Relaxed structures: amorphous Al62Ge20Si18 oxide

A learned potential made each cell by melting and quenching, and DFT then relaxed it at 0 K.

A cell of the glass, with its volume free (Al22Ge7O61Si7), relaxed in r2SCAN+rVV10:
97
Lattice="10.4427 0 0 0 10.4427 0 0 0 10.4427" pbc="T T T"
Al 5.205 6.338 0.03
O 6.898 5.951 0.093
O 2.522 6.99 0.088
Si 2.506 5.419 0.422
O 2.694 9.494 0.367
O 7.19 9.327 0.511
Al 2.638 0.809 0.651
O 5.727 3.23 0.777
O 4.07 5.203 0.887
O 4.901 7.81 1.081
O 10.315 3.375 1.249
O 4.304 0.723 1.287
O 9.558 6.157 1.346
Al 10.375 7.801 1.312
Si 0.31 1.874 1.363
Si 7.858 5.844 1.378
Al 3.194 8.298 1.65
Ge 6.471 8.491 1.797
Ge 5.19 2.049 1.902
O 1.825 5.106 1.933
O 7.858 4.374 1.984
O 1.815 1.704 2.127
O 9.365 8.884 2.146
O 9.674 1.048 2.225
Al 10.433 4.806 2.162
O 1.49 7.968 2.165
O 7.296 7.028 2.358
Al 3.559 4.737 2.688
O 6.67 1.862 2.791
O 3.968 2.986 2.792
O 6.046 9.602 3.065
Si 9.607 10.106 3.124
O 4.573 5.97 3.253
Al 7.871 3.473 3.456
O 3.46 8.628 3.486
Al 2.435 2.438 3.743
O 9.672 4.423 3.765
O 0.636 9.928 3.879
Al 1.603 8.277 3.962
Al 6.993 0.65 4.088
O 0.432 6.878 4.11
O 8.48 10.255 4.224
O 2.687 4.222 4.273
O 6.745 4.546 4.426
Ge 5.736 6.009 4.514
Al 5.03 8.884 4.453
O 6.237 7.613 4.701
O 3.058 1.087 4.778
O 0.91 2.205 4.758
O 7.685 2.277 4.854
Ge 10.13 5.634 5.03
O 5.542 0.153 5.129
Al 1.287 0.377 5.316
Al 6.611 3.332 5.743
O 2.444 6.808 5.685
O 1.942 9.164 5.697
Si 4.395 1.149 5.751
O 5.027 2.613 5.8
Ge 2.741 5.095 5.818
O 8.669 6.125 5.803
O 4.728 5.498 5.917
O 0.876 4.677 6.054
O 4.435 8.414 6.278
Ge 0.365 2.782 6.421
Si 2.837 8.131 6.567
O 0.429 0.928 6.783
O 9.225 3.29 6.849
O 3.873 0.639 7.164
O 6.709 4.267 7.22
Si 8.586 6.941 7.257
O 9.77 8.019 7.302
O 3.224 4.462 7.373
O 7.123 7.603 7.395
Al 5.029 4.897 7.614
Al 5.469 7.894 7.712
O 1.432 2.713 7.924
Al 8.337 4.204 8.034
O 2.761 7.945 8.13
O 8.854 5.794 8.367
Al 1.14 1.058 8.55
Al 9.907 9.09 8.647
O 1.116 9.791 8.605
Al 2.935 3.288 8.716
O 5.015 6.387 8.663
Al 4.475 0.41 8.76
O 4.811 3.533 8.811
O 5.428 9.329 8.752
O 8.586 10.162 8.776
O 6.034 1.139 9.282
O 3.104 1.447 9.416
O 7.901 3.224 9.402
Al 7.022 10.024 9.406
Ge 6.259 2.867 9.634
Al 1.864 8.436 9.569
O 2.106 4.282 9.869
O 0.128 8.124 10.053
O 0.828 1.22 10.398

A cell of the glass, with its volume free (Al24Ge8O64Si6), relaxed in r2SCAN+rVV10:
102
Lattice="10.6345 0 0 0 10.6345 0 0 0 10.6345" pbc="T T T"
O 0.329 1.79 0.116
Al 9.995 8.09 0.069
O 3.49 6.95 0.199
Si 3.872 0.455 0.259
Al 1.681 6.585 0.349
O 2.32 0.234 0.38
O 6.59 0.946 0.432
O 4.265 2.108 0.497
O 8.24 7.44 0.484
Si 9.475 2.331 0.556
Al 8.992 5.465 0.629
O 10.513 6.454 0.67
O 9.388 3.85 1.084
O 4.244 4.593 1.116
O 10.253 9.482 1.136
Al 1.43 9.654 1.185
O 4.704 10.201 1.355
Si 6.252 10.611 1.63
O 7.448 9.486 1.66
O 8.999 1.382 1.782
Si 4.389 3.165 1.841
Al 4.079 6.26 1.756
O 2.126 6.216 2.031
O 5.653 7.273 2.048
Al 7.371 7.626 2.015
Al 9.042 10.339 2.082
O 8.134 5.808 2.313
O 5.804 3.19 2.619
O 2.152 9.373 2.696
O 3.225 2.741 2.857
O 6.325 0.591 3.15
Al 0.931 6.143 3.328
O 4.42 6.144 3.613
O 9.212 9.935 3.709
Al 6.623 2.211 3.751
O 10.322 4.829 3.806
Ge 8.575 4.933 3.788
O 7.454 7.972 3.803
Al 5.618 7.594 3.89
O 4.779 9.101 4.08
O 0.442 7.49 4.193
Al 3.007 9.629 4.166
O 8.061 3.198 4.268
O 1.915 5.077 4.378
Al 3.145 2.205 4.494
O 3.734 0.581 4.705
Ge 3.565 5.3 4.826
Si 8.309 9.145 4.751
Al 5.522 10.522 4.944
O 1.435 2.35 5.097
O 7.799 5.69 5.164
O 5.99 1.69 5.341
Al 0.798 4.053 5.309
O 1.156 10.283 5.266
O 3.9 3.647 5.373
O 2.722 8.346 5.435
Al 0.821 8.539 5.516
O 7.114 9.918 5.46
O 5.716 7.23 5.706
O 9.451 1.139 5.816
O 9.413 8.596 5.847
Ge 8.714 2.71 6.006
Ge 0.57 1.05 6.07
O 10.017 3.761 6.228
O 3.692 5.991 6.417
Si 6.898 6.288 6.373
Al 4.084 7.919 6.486
O 4.884 9.604 6.801
O 1.765 4.34 6.933
Al 5.961 2.199 7.011
O 7.519 2.983 7.186
Al 3.586 4.286 7.22
O 10.173 6.092 7.188
O 6.244 5.138 7.266
O 7.753 7.231 7.424
Al 9.615 7.733 7.369
O 0.76 8.381 7.36
O 4.472 2.782 7.688
O 0.862 1.205 7.8
Ge 0.591 5.09 8.068
O 6.441 0.921 8.2
O 3.566 7.805 8.254
Ge 5.548 10.018 8.375
Al 1.82 7.955 8.653
Al 6.739 4.843 8.941
O 3.979 4.915 8.859
O 10.625 3.802 9.03
O 9.285 8.175 9.076
Ge 0.954 2.309 9.207
O 1.52 6.214 9.151
Al 4.271 6.559 9.349
Ge 7.555 7.439 9.336
O 6.591 8.975 9.293
O 4.258 0.021 9.38
O 2.55 2.835 9.392
Al 4.232 3.237 9.526
O 6.01 6.443 9.538
O 6.094 3.359 9.631
O 8.247 5.506 9.599
Al 7.02 1.823 9.678
O 8.662 2.138 9.807
O 1.29 8.364 10.374

A cell of the glass, with its volume free (Al22Ge7O61Si7), relaxed in r2SCAN+rVV10:
97
Lattice="10.3356 0 0 0 10.3356 0 0 0 10.3356" pbc="T T T"
O 2.86 1.187 0.291
O 9.24 2.416 0.304
Al 4.301 1.902 0.815
Al 10.212 3.929 0.79
Al 5.127 5.01 0.864
Si 6.545 7.583 1.117
Al 2.496 6.373 1.171
O 5.193 6.742 1.35
O 6.499 9.193 1.311
Ge 10.024 1.169 1.43
O 1.356 4.967 1.437
O 4.429 3.496 1.488
O 1.006 9.806 1.534
O 3.798 9.349 1.718
O 9.157 4.788 1.818
O 0.767 2.633 1.87
O 6.543 4.438 1.957
O 7.681 6.892 2.034
O 5.097 1.301 2.249
Si 2.326 9.351 2.43
Ge 5.34 9.914 2.386
Si 7.841 5.322 2.468
O 2.128 7.672 2.565
O 9.025 0.782 2.778
Ge 1.84 3.908 2.786
Al 5.685 3.029 2.875
O 3.085 5.393 3.174
O 3.016 2.752 3.52
O 6.899 2.128 3.73
O 2.397 10.327 3.676
Si 8.375 1.643 4.045
O 5.814 9.518 3.976
O 7.737 5.187 4.075
Al 2.558 6.879 4.171
O 9.222 2.971 4.325
O 5.247 4.127 4.369
O 1.311 4.265 4.483
Al 2.523 1.42 4.715
Al 3.439 4.248 4.752
O 3.658 8.07 4.89
Si 6.504 4.957 5.073
O 8.582 7.743 5.118
O 1.082 6.924 5.215
Al 4.574 9.536 5.193
O 8.511 0.654 5.349
Al 0.195 3.247 5.342
O 5.967 6.481 5.402
O 0.923 1.641 5.549
O 3.935 0.761 5.623
O 3.278 5.8 5.7
O 0.655 9.428 5.727
Al 7.017 7.894 5.853
O 3.225 2.954 5.964
Ge 10.064 7.939 6.008
Ge 9.967 0.4 6.34
Al 4.452 7.139 6.343
O 6.999 4.233 6.42
O 5.519 8.733 6.452
Al 1.833 6.331 6.772
Si 4.082 1.958 6.957
O 10.062 3.888 6.956
O 5.596 1.416 7.426
O 0.182 6.755 7.432
O 9.233 9.128 7.351
Al 8.337 3.941 7.487
O 2.862 7.697 7.457
O 7.363 7.456 7.551
O 9.807 1.283 7.817
O 4.945 6.21 7.847
O 3.099 1.058 7.913
O 2.223 4.996 7.901
O 4.357 3.338 8.098
Al 0.929 3.9 8.304
O 7.703 2.679 8.532
O 8.209 5.38 8.51
Al 3.894 4.985 8.634
Al 6.571 6.142 8.62
Ge 8.117 8.615 8.675
Al 5.612 0.214 8.766
Al 5.963 2.917 8.777
Al 9.684 6.241 8.905
Ge 2.931 8.575 8.969
O 7.376 10.209 8.978
O 1.588 9.869 9.087
Si 2.162 1.148 9.196
Al 8.734 1.324 9.202
O 1.299 2.481 9.157
O 4.491 9.259 9.179
O 5.884 4.647 9.567
O 0.108 4.817 9.568
O 9.524 7.856 9.695
O 5.528 1.606 9.93
O 6.947 7.451 9.858
O 9.616 0.081 10.334
O 3.534 5.487 10.318
O 1.94 7.718 10.251
Al 0.461 9.042 10.307

A cell of the glass, with its volume free (Al22Ge8O61Si6), relaxed in r2SCAN+rVV10:
97
Lattice="10.4648 0 0 0 10.4648 0 0 0 10.4648" pbc="T T T"
O 9.06 8.383 0.25
O 1.452 8.871 0.195
Al 8.767 1.669 0.292
O 9.772 3.067 0.725
Al 7.332 8.485 0.696
O 6.186 9.857 0.711
Si 0.985 3.189 0.861
O 3.724 4.873 0.905
Al 8.216 4.173 1.021
O 9.645 0.305 1.059
O 1.195 4.608 1.537
Al 5.867 1.077 1.589
O 7.639 1.614 1.748
O 6.531 4.585 1.731
Si 2.161 8.791 1.745
O 3.285 10.043 1.685
O 1.37 1.952 1.86
O 6.841 7.354 1.909
O 2.6 7.315 1.962
O 4.565 2.337 2.13
Al 4.819 4.096 2.084
Al 2.441 5.596 2.328
O 8.814 5.031 2.531
Al 8.806 0.457 2.611
Ge 2.157 0.658 2.639
Ge 7.236 5.946 2.731
O 1.159 9.616 2.769
O 7.864 9.563 3.146
O 5.587 0.511 3.325
O 3.911 5.092 3.291
Al 10.004 5.392 3.779
O 1.272 5.734 3.819
Al 4.633 1.91 3.912
O 9.748 0.995 3.951
O 5.661 3.331 4.025
O 2.926 1.285 4.064
Ge 6.528 9.781 4.224
O 6.705 5.683 4.35
O 9.155 6.796 4.429
O 5.535 8.407 4.535
Al 3.993 5.341 5.016
Si 6.51 4.219 5.056
O 10.264 4.233 5.211
Si 10.169 0.213 5.292
O 3.533 6.959 5.446
O 7.752 3.378 5.531
O 9.528 9.208 5.492
O 1.234 0.116 5.621
O 2.746 4.217 5.584
Al 1.254 5.276 5.58
O 6.914 0.242 5.72
O 4.456 1.686 5.776
Si 9.489 7.603 5.788
Si 4.478 8.239 5.812
Al 2.829 0.696 5.876
O 5.314 4.719 6.105
O 3.81 9.695 6.078
Al 9.298 3.142 6.234
O 0.496 6.892 6.218
O 9.56 1.277 6.499
Ge 5.74 1.03 6.759
O 8.474 7.42 7.04
O 5.351 7.829 7.081
O 2.321 1.889 7.337
Al 2.607 3.642 7.263
O 1.458 5.019 7.433
O 6.151 2.587 7.679
O 7.249 5.015 7.782
O 1.798 8.434 7.827
Al 5.577 4.448 7.865
O 9.521 3.432 7.961
Ge 1.181 6.718 7.998
Al 9.54 0.564 8.127
O 5.814 0.181 8.293
O 3.867 3.996 8.396
O 9.632 9.315 8.517
Al 5.597 7.425 8.688
Ge 8.816 7.749 8.798
Ge 8.416 4.424 8.87
O 10.186 6.62 8.939
Al 2.006 1.402 9.039
O 5.222 5.796 9.1
O 8.217 0.983 9.201
Al 6.606 1.779 9.181
O 3.132 0.035 9.344
O 0.422 0.699 9.271
O 2.523 6.616 9.323
Ge 2.711 8.63 9.288
O 7.112 7.888 9.407
O 4.456 8.477 9.65
Al 3.65 5.258 9.699
Al 4.918 10.268 9.844
O 1.786 2.905 9.938
O 7.545 3.134 10.048
O 8.553 5.409 10.288
Al 10.265 9.639 10.287
O 5.355 1.502 10.365
